Relaxed structures from a DFT study of these cases:
- WF6 adsorbed on a full inhibitor layer of (dimethylamino)trimethylsilane (bound by SiMe3(NMe2) + H* → SiC3H9* + C2H7N; 2.8 per nm²) on amorphous SiO2 with 4.1 OH per nm²
- the reaction WF6 → WF5* + F* at a full inhibitor layer of (dimethylamino)trimethylsilane (bound by SiMe3(NMe2) + H* → SiC3H9* + C2H7N; 2.8 per nm²) on amorphous SiO2 with 4.1 OH per nm²
- the reaction O-[C3H9Si]* + WF6 → O-WF5* + [C3H9Si]F at a full inhibitor layer of (dimethylamino)trimethylsilane (bound by SiMe3(NMe2) + H* → SiC3H9* + C2H7N; 2.8 per nm²) on amorphous SiO2 with 4.1 OH per nm²
- the reaction O-H* + WF6 → O-WF5* + HF at a full inhibitor layer of (dimethylamino)trimethylsilane (bound by SiMe3(NMe2) + H* → SiC3H9* + C2H7N; 2.8 per nm²) on amorphous SiO2 with 4.1 OH per nm²
- WF6 adsorbed on a full inhibitor layer of (dimethylamino)trimethylsilane (bound by SiMe3(NMe2) + H* → SiC3H9* + C2H7N; 2.8 per nm²), less one molecule per cell, on amorphous SiO2 with 4.1 OH per nm²
- the reaction WF6 → WF5* + F* at a full inhibitor layer of (dimethylamino)trimethylsilane (bound by SiMe3(NMe2) + H* → SiC3H9* + C2H7N; 2.8 per nm²), less one molecule per cell, on amorphous SiO2 with 4.1 OH per nm²
- the reaction O-H* + WF6 → O-WF5* + HF at a full inhibitor layer of (dimethylamino)trimethylsilane (bound by SiMe3(NMe2) + H* → SiC3H9* + C2H7N; 2.8 per nm²), less one molecule per cell, on amorphous SiO2 with 4.1 OH per nm²
- the reaction O-[C3H9Si]* + WF6 → O-WF5* + [C3H9Si]F at a full inhibitor layer of (dimethylamino)trimethylsilane (bound by SiMe3(NMe2) + H* → SiC3H9* + C2H7N; 2.8 per nm²), less one molecule per cell, on amorphous SiO2 with 4.1 OH per nm²

They can include metastable forms and reference structures, such as a clean host or a free molecule. Learned potentials proposed many of the starting structures, and made any amorphous part.

A slab (C9F6H36O60Si32W), relaxed in r2SCAN+rVV10 with the first 34 atoms held:
144
Lattice="12.0481 0 0 -0.1842 12.0409 0 0 0 27.5" pbc="T T F"
H 6.495 8.504 6
H 1.397 2.37 6.221
H 5.891 4.253 6.189
H 11.44 11.547 6.235
O 0.269 11.591 6.618
O 0.771 2.226 6.933
O 8.161 3.645 7.092
H 10.633 4.226 7.212
Si 6.606 3.958 7.436
Si 6.571 8.685 7.449
Si 0.771 0.764 7.654
O 7.192 10.182 7.743
H 2.94 4.14 7.884
Si 9.444 3.98 8.027
O 5.941 2.668 8.148
O 7.549 7.546 8.092
O 5.076 8.57 8.086
O 2.237 0.405 8.21
O 6.488 5.182 8.481
O 9.145 0.083 8.704
O 11.695 0.874 8.784
O 9.067 5.368 8.81
O 3.884 10.753 8.875
O 9.703 2.679 8.951
Si 7.654 6.183 8.968
Si 7.948 10.878 9
Si 3.326 0.06 9.347
Si 10.2 1.178 9.301
Si 4.285 9.267 9.312
O 8.806 9.659 9.647
O 2.968 8.441 9.835
O 6.863 11.426 10.101
O 5.329 9.28 10.562
O 2.308 11.819 10.685
Si 2.98 4.289 9.343
O 2.916 5.88 9.521
O 4.465 1.169 9.662
Si 5.351 2.525 9.657
O 4.366 3.756 9.98
O 1.787 3.558 10.168
O 7.319 6.432 10.529
Si 2.865 7.037 10.615
O 6.541 2.647 10.759
O 10.344 1.093 10.904
Si 9.245 9.466 11.2
O 1.477 6.898 11.44
O 10.732 9.994 11.49
O 11.722 3.279 11.606
O 4.192 7.014 11.562
Si 1.29 3.311 11.696
O 9.035 7.95 11.707
Si 7.129 11.45 11.717
O 9.04 3.15 11.801
Si 4.998 8.398 11.902
Si 10.454 2.339 11.954
Si 7.582 2.452 11.981
Si 7.68 7.088 11.952
O 7.865 0.867 12.086
O 8.249 10.371 12.076
Si 2.031 0.267 12.154
O 1.906 1.894 12.229
O 6.449 8.023 12.487
O 0.438 11.635 12.534
O 1.748 4.584 12.646
Si 1.152 6.108 12.818
O 3.968 9.227 12.817
O 5.961 11.122 12.793
Si 11.35 10.548 12.886
O 7.916 6.019 13.135
O 11.636 5.921 13.181
O 2.943 11.72 13.199
O 10.747 1.726 13.402
O 7.018 2.869 13.444
O -0.061 9.211 13.559
O 10.232 11.247 13.839
Si 3.423 10.322 13.871
O 1.672 7.134 13.989
Si 5.982 11.25 14.436
Si 10.173 0.694 14.5
Si 1.069 8.563 14.504
H 4.047 3.18 14.641
O 10.354 4.146 14.633
Si 10.902 5.659 14.592
Si 8.178 6.387 14.712
O 2.235 9.637 14.697
O 6.09 0.777 14.782
O 8.651 1.204 14.811
Si 7.206 1.935 14.776
H 4.857 4.744 14.791
O 9.765 6.776 14.82
H 7.207 8.441 14.822
H 1.7 1.354 14.937
O 4.583 10.626 14.937
H 9.587 4.07 15.224
O 7.223 7.567 15.234
O 7.191 10.494 15.18
C 4.323 3.967 15.347
H 0.856 2.846 15.363
H 3.399 4.41 15.727
H 7.433 4.389 15.737
O 8.061 5.132 15.701
C 1.361 1.968 15.775
O 10.925 0.702 15.899
O -0.076 5.792 15.861
F 0.41 8.384 15.917
O 6.858 2.872 16.051
H 2.246 2.306 16.31
H 10 10.108 16.314
H 1.335 10.91 16.439
H 9.284 8.52 16.578
Si 5.37 3.326 16.746
Si 0.219 0.958 16.84
Si 7.604 10.352 16.829
C 9.272 9.555 16.912
H 4.4 1.037 16.958
H 6.07 8.432 17.197
H 8.758 0.564 17.326
C 0.837 11.384 17.283
H 6.995 0.586 17.479
H 6.125 5.579 17.472
C 4.607 1.877 17.625
F 1.241 4.229 17.586
F 1.782 6.732 17.581
C 7.705 12.026 17.639
W 0.212 5.768 17.681
C 6.25 9.396 17.671
H 5.314 9.96 17.665
H 0.12 10.67 17.696
F 10.698 4.775 17.852
H 9.622 9.57 17.948
C 5.769 4.67 17.96
F 11.307 7.307 18.011
H 1.599 11.563 18.048
H 3.66 2.197 18.071
H 10.993 2.585 18.226
H 5.242 1.528 18.441
C 11.656 1.741 18.408
H 4.87 4.926 18.528
H 6.535 4.349 18.67
H 6.521 9.217 18.715
H 7.788 11.858 18.718
H 11.093 0.993 18.975
H 0.429 2.083 19.04
F 0.383 5.612 19.525

A slab (C9F6H36O60Si32W), relaxed in r2SCAN+rVV10 with the first 34 atoms held:
144
Lattice="12.0481 0 0 -0.1842 12.0409 0 0 0 27.5" pbc="T T F"
H 6.495 8.504 6
H 1.397 2.37 6.221
H 5.891 4.253 6.189
H 11.44 11.547 6.235
O 0.269 11.591 6.618
O 0.771 2.226 6.933
O 8.161 3.645 7.092
H 10.633 4.226 7.212
Si 6.606 3.958 7.436
Si 6.571 8.685 7.449
Si 0.771 0.764 7.654
O 7.192 10.182 7.743
H 2.94 4.14 7.884
Si 9.444 3.98 8.027
O 5.941 2.668 8.148
O 7.549 7.546 8.092
O 5.076 8.57 8.086
O 2.237 0.405 8.21
O 6.488 5.182 8.481
O 9.145 0.083 8.704
O 11.695 0.874 8.784
O 9.067 5.368 8.81
O 3.884 10.753 8.875
O 9.703 2.679 8.951
Si 7.654 6.183 8.968
Si 7.948 10.878 9
Si 3.326 0.06 9.347
Si 10.2 1.178 9.301
Si 4.285 9.267 9.312
O 8.806 9.659 9.647
O 2.968 8.441 9.835
O 6.863 11.426 10.101
O 5.329 9.28 10.562
O 2.308 11.819 10.685
Si 2.981 4.291 9.342
O 2.892 5.879 9.537
O 4.461 1.174 9.663
Si 5.35 2.529 9.656
O 4.371 3.766 9.976
O 1.798 3.54 10.161
O 7.33 6.419 10.534
Si 2.846 7.042 10.626
O 6.54 2.655 10.757
O 10.347 1.092 10.903
Si 9.245 9.47 11.202
O 1.455 6.902 11.455
O 10.733 9.99 11.503
O 11.725 3.289 11.578
O 4.173 7.019 11.573
Si 1.292 3.307 11.687
O 9.037 7.954 11.705
Si 7.134 11.463 11.717
O 9.047 3.164 11.78
Si 10.459 2.352 11.934
Si 4.996 8.397 11.9
Si 7.59 2.466 11.972
Si 7.684 7.087 11.953
O 7.875 0.881 12.074
O 8.252 10.379 12.077
Si 2.034 0.265 12.156
O 1.9 1.892 12.232
O 6.448 8.021 12.466
O 0.443 11.63 12.533
O 1.746 4.581 12.636
Si 1.127 6.095 12.827
O 3.986 9.239 12.822
O 5.969 11.151 12.8
Si 11.354 10.55 12.894
O 11.615 5.864 13.208
O 7.926 6.047 13.16
O 2.94 11.72 13.206
O 10.766 1.759 13.388
O 7.041 2.892 13.437
O -0.065 9.22 13.59
O 10.245 11.27 13.843
Si 3.437 10.326 13.877
O 1.636 7.119 14.002
Si 5.988 11.295 14.442
Si 10.199 0.724 14.486
Si 1.07 8.56 14.521
Si 10.865 5.656 14.62
O 10.251 4.165 14.682
Si 8.165 6.5 14.722
O 2.256 9.615 14.696
O 6.1 0.824 14.78
O 8.673 1.209 14.793
Si 7.238 1.961 14.769
O 9.772 6.813 14.843
H 7.391 8.658 14.763
H 1.704 1.656 14.907
O 4.594 10.655 14.94
H 4.216 4.008 15.14
O 7.296 7.778 15.148
O 7.217 10.573 15.189
H 0.755 3.053 15.409
H 9.694 4.009 15.455
H 7.44 4.491 15.641
C 1.332 2.201 15.779
H 5.105 5.388 15.808
O 7.857 5.354 15.794
O 10.977 0.768 15.873
O 11.931 5.767 15.898
F 0.433 8.382 15.945
O 6.963 2.901 16.048
C 4.573 4.469 16.065
H 2.195 2.585 16.319
H 10.037 10.166 16.259
H 1.457 11.093 16.261
H 4.292 1.238 16.646
H 9.321 8.589 16.577
H 3.695 4.751 16.652
Si 0.272 1.062 16.802
Si 7.657 10.431 16.83
C 9.323 9.63 16.887
Si 5.643 3.301 17.043
C 0.986 11.517 17.146
H 6.145 8.508 17.227
H 8.884 0.601 17.338
H 7.125 0.7 17.469
C 4.65 1.796 17.513
C 7.988 0.061 17.642
H 0.321 10.76 17.567
W 0.019 5.768 17.737
C 6.313 9.479 17.692
H 5.37 10.033 17.675
F 1.113 4.276 17.777
F 10.537 4.7 17.757
F 1.554 6.783 17.789
F 11.035 7.276 17.936
H 9.701 9.667 17.913
H 1.781 11.699 17.876
H 3.775 2.144 18.071
H 5.191 1.109 18.165
H 11.004 2.552 18.313
H 6.943 4.992 18.271
C 11.69 1.713 18.423
C 6.392 4.09 18.54
H 6.584 9.318 18.738
H 7.866 11.932 18.722
H 11.151 0.908 18.932
H 7.084 3.403 19.033
H 0.46 2.026 19.074
H 5.621 4.363 19.264
F -0.029 5.645 19.59

A slab (C9F6H36O60Si32W), relaxed in r2SCAN+rVV10 with the first 34 atoms held:
144
Lattice="12.0481 0 0 -0.1842 12.0409 0 0 0 27.5" pbc="T T F"
H 6.495 8.504 6
H 1.397 2.37 6.221
H 5.891 4.253 6.189
H 11.44 11.547 6.235
O 0.269 11.591 6.618
O 0.771 2.226 6.933
O 8.161 3.645 7.092
H 10.633 4.226 7.212
Si 6.606 3.958 7.436
Si 6.571 8.685 7.449
Si 0.771 0.764 7.654
O 7.192 10.182 7.743
H 2.94 4.14 7.884
Si 9.444 3.98 8.027
O 5.941 2.668 8.148
O 7.549 7.546 8.092
O 5.076 8.57 8.086
O 2.237 0.405 8.21
O 6.488 5.182 8.481
O 9.145 0.083 8.704
O 11.695 0.874 8.784
O 9.067 5.368 8.81
O 3.884 10.753 8.875
O 9.703 2.679 8.951
Si 7.654 6.183 8.968
Si 7.948 10.878 9
Si 3.326 0.06 9.347
Si 10.2 1.178 9.301
Si 4.285 9.267 9.312
O 8.806 9.659 9.647
O 2.968 8.441 9.835
O 6.863 11.426 10.101
O 5.329 9.28 10.562
O 2.308 11.819 10.685
Si 3.019 4.3 9.329
O 3.036 5.896 9.455
O 4.466 1.163 9.656
Si 5.356 2.51 9.655
O 4.383 3.743 9.991
O 1.807 3.608 10.155
O 7.317 6.461 10.516
Si 2.867 7.021 10.57
O 6.538 2.599 10.761
O 10.349 1.111 10.904
Si 9.196 9.48 11.217
O 1.416 6.779 11.262
O 10.67 10.042 11.506
O 11.738 3.3 11.554
O 4.142 7.034 11.583
O 9.024 3.189 11.716
Si 1.31 3.324 11.672
O 9.031 7.965 11.727
Si 7.105 11.485 11.715
Si 10.443 2.404 11.889
Si 4.998 8.39 11.926
Si 7.597 2.448 11.968
Si 7.702 7.06 11.96
Si 2.001 0.287 12.136
O 7.939 0.87 12.092
O 8.17 10.355 12.093
O 1.958 1.924 12.215
O 0.312 11.83 12.396
O 6.433 7.928 12.52
O 1.722 4.583 12.648
Si 1.185 6.13 12.731
O 5.868 11.281 12.738
Si 11.369 10.645 12.829
O 4.025 9.236 12.901
O 8.074 5.891 12.99
O 2.76 11.596 13.229
O 11.729 6.105 13.342
O 10.687 1.874 13.389
O 7.046 2.865 13.431
O 0.143 9.395 13.439
O 1.921 7.224 13.699
O 10.273 11.327 13.853
Si 3.369 10.277 13.958
Si 10.158 0.781 14.425
Si 1.113 8.49 14.376
Si 5.929 11.349 14.386
Si 8.583 5.589 14.494
H 4.03 2.636 14.64
O 9.256 4.108 14.554
H 4.463 4.354 14.678
O 6.15 0.855 14.822
Si 7.264 2.024 14.819
O 8.696 1.223 14.937
Si 11.312 6.441 14.9
O 9.722 6.684 14.92
O 2.264 9.505 14.874
O 7.158 10.526 14.987
O 4.53 10.768 14.951
C 4.135 3.509 15.288
H 9.807 3.946 15.335
O 0.099 7.754 15.415
O 7.337 5.696 15.517
H 9.58 8.979 15.523
F 1.784 0.75 15.654
O 11.167 0.893 15.741
H 3.139 3.744 15.678
H 7.114 4.814 15.856
O 11.596 5.187 15.892
H 0.421 4.812 16.016
O 6.864 2.971 16.074
H 6.501 7.77 16.231
C 9.35 9.501 16.45
Si 7.565 9.988 16.518
H 10 10.375 16.513
Si 5.298 3.189 16.707
F 0.259 10.962 16.883
W 0.468 0.768 16.959
C 6.43 8.585 16.952
H 5.393 8.93 16.985
H 4.612 0.832 17.091
F 0.722 2.607 17.053
F 9.949 3.205 17.201
H 5.572 5.61 17.298
H 9.614 8.839 17.278
H 8.087 0.234 17.448
C 4.762 1.722 17.703
C 7.348 11.379 17.739
C 5.386 4.675 17.827
H 8.265 5.688 17.805
H 6.681 8.176 17.935
H 6.298 11.65 17.859
H 9.934 6.221 17.984
H 3.808 1.959 18.181
F 1.789 0.594 18.257
H 4.425 4.771 18.34
F 11.302 0.792 18.356
C 9.149 5.612 18.438
H 5.473 1.488 18.498
H 6.152 4.56 18.597
Si 9.748 3.871 18.673
H 7.72 11.066 18.719
H 7.633 2.635 18.913
H 0.079 4.461 18.974
H 8.906 6.053 19.409
C 8.521 2.774 19.531
C 11.389 3.892 19.542
H 8.953 1.788 19.715
H 11.784 2.891 19.717
H 8.207 3.191 20.491
H 11.275 4.379 20.515

A slab (C6F5H27O60Si31W), relaxed in r2SCAN+rVV10 with the first 34 atoms held:
130
Lattice="12.0481 0 0 -0.1842 12.0409 0 0 0 27.5" pbc="T T F"
H 6.495 8.504 6
H 1.397 2.37 6.221
H 5.891 4.253 6.189
H 11.44 11.547 6.235
O 0.269 11.591 6.618
O 0.771 2.226 6.933
O 8.161 3.645 7.092
H 10.633 4.226 7.212
Si 6.606 3.958 7.436
Si 6.571 8.685 7.449
Si 0.771 0.764 7.654
O 7.192 10.182 7.743
H 2.94 4.14 7.884
Si 9.444 3.98 8.027
O 5.941 2.668 8.148
O 7.549 7.546 8.092
O 5.076 8.57 8.086
O 2.237 0.405 8.21
O 6.488 5.182 8.481
O 9.145 0.083 8.704
O 11.695 0.874 8.784
O 9.067 5.368 8.81
O 3.884 10.753 8.875
O 9.703 2.679 8.951
Si 7.654 6.183 8.968
Si 7.948 10.878 9
Si 3.326 0.06 9.347
Si 10.2 1.178 9.301
Si 4.285 9.267 9.312
O 8.806 9.659 9.647
O 2.968 8.441 9.835
O 6.863 11.426 10.101
O 5.329 9.28 10.562
O 2.308 11.819 10.685
Si 3.018 4.299 9.328
O 3.044 5.895 9.449
O 4.467 1.161 9.656
Si 5.357 2.51 9.657
O 4.38 3.74 9.992
O 1.804 3.61 10.156
O 7.308 6.466 10.513
Si 2.871 7.019 10.564
O 6.534 2.605 10.77
O 10.345 1.106 10.905
O 1.419 6.775 11.249
Si 9.196 9.474 11.216
O 10.678 10.021 11.497
O 11.734 3.293 11.558
O 4.142 7.034 11.583
O 9.023 3.184 11.719
Si 1.306 3.321 11.672
O 9.019 7.962 11.731
Si 7.105 11.483 11.716
Si 10.439 2.396 11.892
Si 4.988 8.397 11.926
Si 7.593 2.451 11.979
Si 7.684 7.065 11.96
Si 1.999 0.285 12.136
O 7.928 0.871 12.095
O 8.182 10.363 12.091
O 1.954 1.921 12.215
O 0.31 11.822 12.381
O 6.423 7.943 12.523
O 1.715 4.579 12.648
Si 1.186 6.127 12.718
O 5.871 11.264 12.738
Si 11.379 10.629 12.816
O 4.001 9.245 12.886
O 8.027 5.893 12.994
O 11.721 6.124 13.306
O 2.741 11.605 13.254
O 10.686 1.861 13.392
O 7.058 2.869 13.448
O 0.159 9.384 13.427
O 1.928 7.211 13.691
O 10.284 11.306 13.843
Si 3.361 10.276 13.963
Si 10.151 0.752 14.412
Si 1.121 8.475 14.367
Si 5.93 11.342 14.387
O 9.275 4.119 14.544
Si 8.572 5.59 14.485
O 6.13 0.853 14.809
Si 7.264 2.005 14.825
H 4.007 2.856 14.844
O 8.685 1.182 14.914
H 4.627 4.514 14.92
Si 11.292 6.453 14.862
O 9.705 6.707 14.878
O 2.264 9.491 14.879
O 4.534 10.75 14.949
O 7.168 10.536 14.99
H 10.062 4.096 15.11
O 0.098 7.74 15.401
C 4.235 3.686 15.517
O 7.347 5.672 15.53
H 9.663 9.066 15.493
O 11.118 0.881 15.757
F 0.918 2.752 15.845
H 0.332 4.682 15.82
O 11.541 5.153 15.812
H 3.292 4.013 15.966
H 7.219 4.82 15.972
O 6.938 2.92 16.115
H 6.604 7.75 16.24
F 1.602 0.295 16.354
C 9.419 9.56 16.431
Si 7.618 10.001 16.512
H 10.054 10.443 16.53
Si 5.432 3.192 16.854
W 0.287 1.42 17.004
C 6.52 8.572 16.952
H 5.478 8.898 16.982
H 4.685 0.837 17.114
H 9.684 8.877 17.242
H 8.051 0.257 17.461
H 5.861 5.548 17.584
F 11.133 2.632 17.712
C 4.848 1.692 17.771
C 7.371 11.368 17.752
H 6.777 8.178 17.939
H 6.313 11.578 17.905
C 5.71 4.579 18.063
F 11.82 0.142 18.221
F 1.516 2.076 18.235
H 3.897 1.929 18.253
H 5.552 1.407 18.555
H 6.57 4.377 18.705
H 4.833 4.665 18.71
H 7.786 11.061 18.716
